Relaxed point defects in WMo3 (Fm-3m)

Each is one defect in a periodic cell, named by the atoms that it adds and removes. Nearby atoms may have rearranged, and its site needn't be the most stable one. Unless it was free, the lattice is the bulk crystal's, which may come from another functional.

Ir in place of one W atom (IrMo48W15), relaxed in r2SCAN:
64
Lattice="-6.3106 6.3106 -6.3106 6.3106 6.3106 -6.3106 6.3106 -6.3106 -6.3106" pbc="T T T"
Mo 4.718 4.716 -17.334
Mo 3.159 3.158 -15.775
W 6.315 3.158 -15.776
W 3.16 6.313 -15.776
Mo 1.601 1.599 -14.217
Mo 4.737 1.579 -14.197
Mo 7.892 1.579 -14.197
Mo 1.581 4.736 -14.197
Mo 4.738 4.736 -14.197
Mo 1.581 7.89 -14.197
Ir 0.004 0.002 -12.62
Mo 3.114 0.002 -12.62
W 6.314 0.002 -12.62
Mo 9.516 0.002 -12.62
Mo 0.004 3.112 -12.62
W 3.158 3.157 -12.62
Mo 6.315 3.157 -12.62
W 0.004 6.313 -12.62
Mo 3.159 6.313 -12.62
Mo 0.004 9.514 -12.62
Mo 1.601 -1.595 -11.023
Mo 4.737 -1.575 -11.043
Mo 7.892 -1.575 -11.043
Mo -1.593 1.599 -11.023
Mo 1.601 1.599 -11.023
Mo 4.737 1.579 -11.043
Mo 7.892 1.579 -11.043
Mo -1.573 4.736 -11.043
Mo 1.581 4.736 -11.043
Mo 4.738 4.736 -11.043
Mo -1.573 7.89 -11.043
Mo 1.581 7.89 -11.043
Mo 3.159 -3.153 -9.464
W 6.315 -3.154 -9.464
Mo 0.004 0.002 -9.51
W 3.158 0.002 -9.465
Mo 6.315 0.002 -9.465
Mo -3.151 3.158 -9.464
W 0.004 3.157 -9.465
Mo 3.159 3.158 -9.464
W 6.315 3.158 -9.464
W -3.152 6.313 -9.464
Mo 0.004 6.313 -9.465
W 3.16 6.313 -9.464
Mo 4.718 -4.712 -7.906
Mo 1.581 -1.575 -7.886
Mo 4.738 -1.575 -7.886
Mo -1.573 1.579 -7.886
Mo 1.581 1.579 -7.886
Mo 4.738 1.579 -7.886
Mo -4.71 4.716 -7.906
Mo -1.573 4.736 -7.886
Mo 1.581 4.736 -7.886
Mo 4.718 4.716 -7.906
W 3.16 -3.154 -6.309
W 0.004 0.002 -6.309
Mo 3.159 0.002 -6.309
W -3.152 3.158 -6.309
Mo 0.004 3.157 -6.309
W 3.16 3.158 -6.309
Mo 1.581 -1.575 -4.732
Mo -1.573 1.579 -4.732
Mo 1.581 1.579 -4.732
Mo 0.004 0.002 -3.108

Ir in place of one Mo atom (IrMo47W16), relaxed in r2SCAN:
64
Lattice="-6.3106 6.3106 -6.3106 6.3106 6.3106 -6.3106 6.3106 -6.3106 -6.3106" pbc="T T T"
Mo 4.737 4.736 -17.354
Mo 3.16 3.158 -15.775
W 6.316 3.156 -15.776
W 3.158 6.314 -15.776
Mo 6.29 6.288 -15.751
Mo 1.582 1.58 -14.156
Mo 4.737 1.581 -14.197
Mo 7.892 1.58 -14.198
Mo 1.583 4.735 -14.197
Mo 4.735 4.734 -14.196
Mo 1.582 7.891 -14.198
W 6.315 0.003 -12.619
Mo 9.469 0.002 -12.62
W 3.174 3.172 -12.635
Mo 6.314 3.158 -12.62
W 0.005 6.314 -12.619
Mo 3.16 6.313 -12.62
Mo 0.004 9.468 -12.62
Mo 4.737 -1.575 -11.041
Mo 7.892 -1.576 -11.042
Mo 1.582 -1.534 -11.042
Mo -1.532 1.58 -11.042
Ir 1.58 1.58 -11.042
Mo 4.697 1.58 -11.042
Mo 7.893 1.58 -11.042
Mo -1.573 4.735 -11.041
Mo 1.582 4.695 -11.042
Mo 4.737 4.735 -11.043
Mo -1.574 7.891 -11.042
Mo 1.582 7.891 -11.042
Mo 3.16 -3.153 -9.464
W 6.316 -3.154 -9.466
Mo 6.314 0.002 -9.464
Mo -3.152 3.158 -9.464
W 6.315 3.156 -9.465
W -3.152 6.314 -9.466
Mo 0.003 6.313 -9.464
W 3.158 6.314 -9.465
W 3.174 -0.013 -9.45
W -0.011 3.172 -9.45
Mo 3.183 3.181 -9.441
Mo 4.737 -4.731 -7.886
Mo 1.583 -1.575 -7.887
Mo 4.735 -1.574 -7.888
Mo -1.573 1.581 -7.887
Mo 1.582 1.58 -7.928
Mo 4.737 1.579 -7.887
Mo -4.73 4.736 -7.886
Mo -1.572 4.734 -7.888
Mo 1.581 4.735 -7.887
Mo 4.738 4.737 -7.885
W 3.158 -3.154 -6.308
Mo 6.29 -3.129 -6.334
W 0.005 0.003 -6.308
Mo 3.16 0.002 -6.309
W -3.152 3.156 -6.308
Mo 0.003 3.158 -6.309
W 3.158 3.157 -6.308
Mo -3.128 6.289 -6.333
W 6.299 6.298 -6.324
Mo 1.582 -1.576 -4.731
Mo -1.574 1.58 -4.731
Mo 1.582 1.58 -4.731
Mo 0.003 0.002 -3.154
